Relaxed structures from a DFT study of these cases, among others:
- a parallel bilayer of SnSe2 in AbC AbC stacking; sites lettered from the bottom, anions in capitals
- a parallel bilayer of SnSe2 in AbC BcA stacking; sites lettered from the bottom, anions in capitals
- a parallel bilayer of SnSe2 midway between AbC AbC and AbC BcA stacking; sites lettered from the bottom, anions in capitals
- a parallel bilayer of SnSe2 in AbC CaB stacking; sites lettered from the bottom, anions in capitals
- a parallel bilayer of SnSe2 sliding from AbC AbC to AbC BcA stacking; sites lettered from the bottom, anions in capitals
- a parallel bilayer of SnSe2 with its upper layer shifted 1/6 of the cell's long diagonal from AbC CaB stacking; sites lettered from the bottom, anions in capitals
- a parallel bilayer of SnSe2 with its upper layer shifted 5/12 of the cell's long diagonal from AbC CaB stacking; sites lettered from the bottom, anions in capitals
- a parallel bilayer of SnSe2 with its upper layer shifted 7/12 of the cell's long diagonal from AbC CaB stacking; sites lettered from the bottom, anions in capitals

They can include metastable forms, forms that only their symmetry keeps from distorting, and reference structures, such as a clean host or a free molecule. Many lattices were held, and may come from another functional.

A free-standing sheet (4 Se and 2 Sn atoms), relaxed in r2SCAN+rVV10:
6
Lattice="3.3045 -1.9078 0 3.3045 1.9078 0 0 0 24" pbc="T T F"
Se 0 0 6.903
Sn 2.203 0 8.484
Se 4.406 0 10.066
Se 4.406 0 13.934
Sn 0 0 15.516
Se 2.203 0 17.097

A free-standing sheet (4 Se and 2 Sn atoms), relaxed in r2SCAN+rVV10 with the layers' lateral shift held:
6
Lattice="3.3045 -1.9078 0 3.3045 1.9078 0 0 0 24" pbc="T T F"
Se 0.008 0 7.057
Sn 2.208 0 8.638
Se 4.394 0 10.22
Se 5.52 0 13.78
Sn 1.097 0 15.362
Se 3.297 0 16.943

A free-standing sheet (4 Se and 2 Sn atoms), relaxed in r2SCAN+rVV10:
6
Lattice="3.3045 -1.9078 0 3.3045 1.9078 0 0 0 24" pbc="T T F"
Se 0 0 7.286
Sn 2.203 0 8.866
Se 4.406 0 10.448
Se 0 0 13.552
Sn 2.203 0 15.134
Se 4.406 0 16.714

A free-standing sheet (4 Se and 2 Sn atoms), relaxed in r2SCAN+rVV10 with the layers' lateral shift held:
6
Lattice="3.3045 -1.9078 0 3.3045 1.9078 0 0 0 24" pbc="T T F"
Se 6.602 0 7.244
Sn 2.2 0 8.824
Se 4.416 0 10.406
Se 0.54 0 13.594
Sn 2.757 0 15.176
Se 4.964 0 16.756

A free-standing sheet (4 Se and 2 Sn atoms), relaxed in r2SCAN+rVV10 with the layers' lateral shift held:
6
Lattice="3.3045 -1.9078 0 3.3045 1.9078 0 0 0 24" pbc="T T F"
Se 6.603 0 7.194
Sn 2.2 0 8.774
Se 4.414 0 10.356
Se 1.093 0 13.644
Sn 3.307 0 15.226
Se 5.513 0 16.806

A free-standing sheet (4 Se and 2 Sn atoms), relaxed in r2SCAN+rVV10 with the layers' lateral shift held:
6
Lattice="3.3045 -1.9078 0 3.3045 1.9078 0 0 0 24" pbc="T T F"
Se 6.607 0 7.199
Sn 2.203 0 8.778
Se 4.408 0 10.359
Se 1.65 0 13.641
Sn 3.855 0 15.222
Se 6.06 0 16.801

A free-standing sheet (4 Se and 2 Sn atoms), relaxed in r2SCAN+rVV10:
6
Lattice="3.3045 -1.9078 0 3.3045 1.9078 0 0 0 24" pbc="T T F"
Se 0 0 7.225
Sn 2.203 0 8.804
Se 4.406 0 10.385
Se 2.203 0 13.615
Sn 4.406 0 15.196
Se 0 0 16.775

A free-standing sheet (4 Se and 2 Sn atoms), relaxed in r2SCAN+rVV10 with the layers' lateral shift held:
6
Lattice="3.3045 -1.9078 0 3.3045 1.9078 0 0 0 24" pbc="T T F"
Se 6.605 0 7.039
Sn 2.2 0 8.619
Se 4.413 0 10.201
Se 3.298 0 13.799
Sn 5.51 0 15.381
Se 1.106 0 16.961

A free-standing sheet (4 Se and 2 Sn atoms), relaxed in rev-vdW-DF2:
6
Lattice="3.3242 -1.9192 0 3.3242 1.9192 0 0 0 24" pbc="T T F"
Se 0 0 6.915
Sn 2.216 0 8.521
Se 4.432 0 10.13
Se 4.432 0 13.87
Sn 0 0 15.479
Se 2.216 0 17.085

A free-standing sheet (4 Se and 2 Sn atoms), relaxed in rev-vdW-DF2 with the layers' lateral shift held:
6
Lattice="3.3242 -1.9192 0 3.3242 1.9192 0 0 0 24" pbc="T T F"
Se 0.011 0 7.079
Sn 2.222 0 8.684
Se 4.415 0 10.293
Se 5.557 0 13.707
Sn 1.102 0 15.316
Se 3.313 0 16.921

A free-standing sheet (4 Se and 2 Sn atoms), relaxed in rev-vdW-DF2:
6
Lattice="3.3242 -1.9192 0 3.3242 1.9192 0 0 0 24" pbc="T T F"
Se 0 0 7.343
Sn 2.216 0 8.947
Se 4.432 0 10.556
Se 0 0 13.444
Sn 2.216 0 15.053
Se 4.432 0 16.657

A free-standing sheet (4 Se and 2 Sn atoms), relaxed in rev-vdW-DF2 with the layers' lateral shift held:
6
Lattice="3.3242 -1.9192 0 3.3242 1.9192 0 0 0 24" pbc="T T F"
Se 6.636 0 7.297
Sn 2.21 0 8.901
Se 4.45 0 10.511
Se 0.536 0 13.489
Sn 2.776 0 15.099
Se 4.999 0 16.703

A free-standing sheet (4 Se and 2 Sn atoms), relaxed in rev-vdW-DF2 with the layers' lateral shift held:
6
Lattice="3.3242 -1.9192 0 3.3242 1.9192 0 0 0 24" pbc="T T F"
Se 6.637 0 7.225
Sn 2.212 0 8.83
Se 4.448 0 10.438
Se 1.093 0 13.562
Sn 3.329 0 15.17
Se 5.551 0 16.775

A free-standing sheet (4 Se and 2 Sn atoms), relaxed in rev-vdW-DF2 with the layers' lateral shift held:
6
Lattice="3.3242 -1.9192 0 3.3242 1.9192 0 0 0 24" pbc="T T F"
Se 6.644 0 7.21
Sn 2.215 0 8.814
Se 4.438 0 10.421
Se 1.657 0 13.579
Sn 3.879 0 15.186
Se 6.099 0 16.79

A free-standing sheet (4 Se and 2 Sn atoms), relaxed in rev-vdW-DF2:
6
Lattice="3.3242 -1.9192 0 3.3242 1.9192 0 0 0 24" pbc="T T F"
Se 0 0 7.231
Sn 2.216 0 8.834
Se 4.432 0 10.44
Se 2.216 0 13.56
Sn 4.432 0 15.166
Se 0 0 16.769

A free-standing sheet (4 Se and 2 Sn atoms), relaxed in rev-vdW-DF2 with the layers' lateral shift held:
6
Lattice="3.3242 -1.9192 0 3.3242 1.9192 0 0 0 24" pbc="T T F"
Se 6.645 0 7.048
Sn 2.213 0 8.653
Se 4.439 0 10.261
Se 3.317 0 13.739
Sn 5.543 0 15.347
Se 1.112 0 16.952

A free-standing sheet (4 Se and 2 Sn atoms), relaxed in optB86b-vdW:
6
Lattice="3.3177 -1.9155 0 3.3177 1.9155 0 0 0 24" pbc="T T F"
Se 0 0 6.915
Sn 2.212 0 8.521
Se 4.424 0 10.13
Se 4.424 0 13.87
Sn 0 0 15.479
Se 2.212 0 17.085

A free-standing sheet (4 Se and 2 Sn atoms), relaxed in optB86b-vdW with the layers' lateral shift held:
6
Lattice="3.3177 -1.9155 0 3.3177 1.9155 0 0 0 24" pbc="T T F"
Se 0.011 0 7.075
Sn 2.218 0 8.681
Se 4.407 0 10.29
Se 5.546 0 13.71
Sn 1.1 0 15.319
Se 3.307 0 16.925

A free-standing sheet (4 Se and 2 Sn atoms), relaxed in optB86b-vdW:
6
Lattice="3.3177 -1.9155 0 3.3177 1.9155 0 0 0 24" pbc="T T F"
Se 0 0 7.333
Sn 2.212 0 8.937
Se 4.424 0 10.547
Se 0 0 13.453
Sn 2.212 0 15.063
Se 4.424 0 16.667

A free-standing sheet (4 Se and 2 Sn atoms), relaxed in optB86b-vdW with the layers' lateral shift held:
6
Lattice="3.3177 -1.9155 0 3.3177 1.9155 0 0 0 24" pbc="T T F"
Se 6.624 0 7.289
Sn 2.206 0 8.894
Se 4.441 0 10.503
Se 0.536 0 13.497
Sn 2.77 0 15.106
Se 4.988 0 16.711

A free-standing sheet (4 Se and 2 Sn atoms), relaxed in optB86b-vdW with the layers' lateral shift held:
6
Lattice="3.3177 -1.9155 0 3.3177 1.9155 0 0 0 24" pbc="T T F"
Se 6.625 0 7.221
Sn 2.208 0 8.826
Se 4.438 0 10.434
Se 1.091 0 13.566
Sn 3.322 0 15.174
Se 5.54 0 16.779

A free-standing sheet (4 Se and 2 Sn atoms), relaxed in optB86b-vdW with the layers' lateral shift held:
6
Lattice="3.3177 -1.9155 0 3.3177 1.9155 0 0 0 24" pbc="T T F"
Se 6.631 0 7.206
Sn 2.211 0 8.811
Se 4.428 0 10.418
Se 1.654 0 13.582
Sn 3.871 0 15.189
Se 6.087 0 16.794

A free-standing sheet (4 Se and 2 Sn atoms), relaxed in optB86b-vdW:
6
Lattice="3.3177 -1.9155 0 3.3177 1.9155 0 0 0 24" pbc="T T F"
Se 0 0 7.228
Sn 2.212 0 8.832
Se 4.424 0 10.438
Se 2.212 0 13.562
Sn 4.424 0 15.168
Se 0 0 16.772

A free-standing sheet (4 Se and 2 Sn atoms), relaxed in optB86b-vdW with the layers' lateral shift held:
6
Lattice="3.3177 -1.9155 0 3.3177 1.9155 0 0 0 24" pbc="T T F"
Se 6.631 0 7.048
Sn 2.209 0 8.653
Se 4.431 0 10.261
Se 3.31 0 13.739
Sn 5.533 0 15.347
Se 1.11 0 16.952

A free-standing sheet (4 Se and 2 Sn atoms), relaxed in LDA:
6
Lattice="3.266 -1.8856 0 3.266 1.8856 0 0 0 24" pbc="T T F"
Se 0 0 7.003
Sn 2.177 0 8.587
Se 4.355 0 10.175
Se 4.355 0 13.825
Sn 0 0 15.413
Se 2.177 0 16.997

A free-standing sheet (4 Se and 2 Sn atoms), relaxed in LDA with the layers' lateral shift held:
6
Lattice="3.266 -1.8856 0 3.266 1.8856 0 0 0 24" pbc="T T F"
Se 0.009 0 7.172
Sn 2.182 0 8.756
Se 4.34 0 10.345
Se 5.458 0 13.655
Sn 1.084 0 15.244
Se 3.257 0 16.828

A free-standing sheet (4 Se and 2 Sn atoms), relaxed in LDA:
6
Lattice="3.266 -1.8856 0 3.266 1.8856 0 0 0 24" pbc="T T F"
Se 0 0 7.472
Sn 2.177 0 9.054
Se 4.355 0 10.646
Se 0 0 13.354
Sn 2.177 0 14.946
Se 4.355 0 16.528

A free-standing sheet (4 Se and 2 Sn atoms), relaxed in LDA with the layers' lateral shift held:
6
Lattice="3.266 -1.8856 0 3.266 1.8856 0 0 0 24" pbc="T T F"
Se 6.517 0 7.421
Sn 2.171 0 9.003
Se 4.375 0 10.595
Se 0.523 0 13.405
Sn 2.728 0 14.997
Se 4.914 0 16.579

A free-standing sheet (4 Se and 2 Sn atoms), relaxed in LDA with the layers' lateral shift held:
6
Lattice="3.266 -1.8856 0 3.266 1.8856 0 0 0 24" pbc="T T F"
Se 6.518 0 7.342
Sn 2.173 0 8.924
Se 4.373 0 10.514
Se 1.07 0 13.486
Sn 3.271 0 15.076
Se 5.457 0 16.658

A free-standing sheet (4 Se and 2 Sn atoms), relaxed in LDA with the layers' lateral shift held:
6
Lattice="3.266 -1.8856 0 3.266 1.8856 0 0 0 24" pbc="T T F"
Se 6.525 0 7.322
Sn 2.176 0 8.904
Se 4.363 0 10.491
Se 1.625 0 13.509
Sn 3.812 0 15.096
Se 5.994 0 16.678

A free-standing sheet (4 Se and 2 Sn atoms), relaxed in LDA:
6
Lattice="3.266 -1.8856 0 3.266 1.8856 0 0 0 24" pbc="T T F"
Se 0 0 7.343
Sn 2.177 0 8.925
Se 4.355 0 10.511
Se 2.177 0 13.489
Sn 4.355 0 15.075
Se 0 0 16.657

A free-standing sheet (4 Se and 2 Sn atoms), relaxed in LDA with the layers' lateral shift held:
6
Lattice="3.266 -1.8856 0 3.266 1.8856 0 0 0 24" pbc="T T F"
Se 6.53 0 7.132
Sn 2.175 0 8.715
Se 4.359 0 10.303
Se 3.262 0 13.697
Sn 5.446 0 15.285
Se 1.09 0 16.868

A free-standing sheet (4 Se and 2 Sn atoms), relaxed in r2SCAN+rVV10 with the layers' lateral shift held:
6
Lattice="3.3045 -1.9078 0 3.3045 1.9078 0 0 0 24" pbc="T T F"
Se 3.3 1.901 7.134
Sn 2.201 -0.004 8.714
Se 4.412 0.011 10.296
Se 1.095 0.466 13.704
Sn 3.306 0.481 15.286
Se 5.512 0.484 16.866
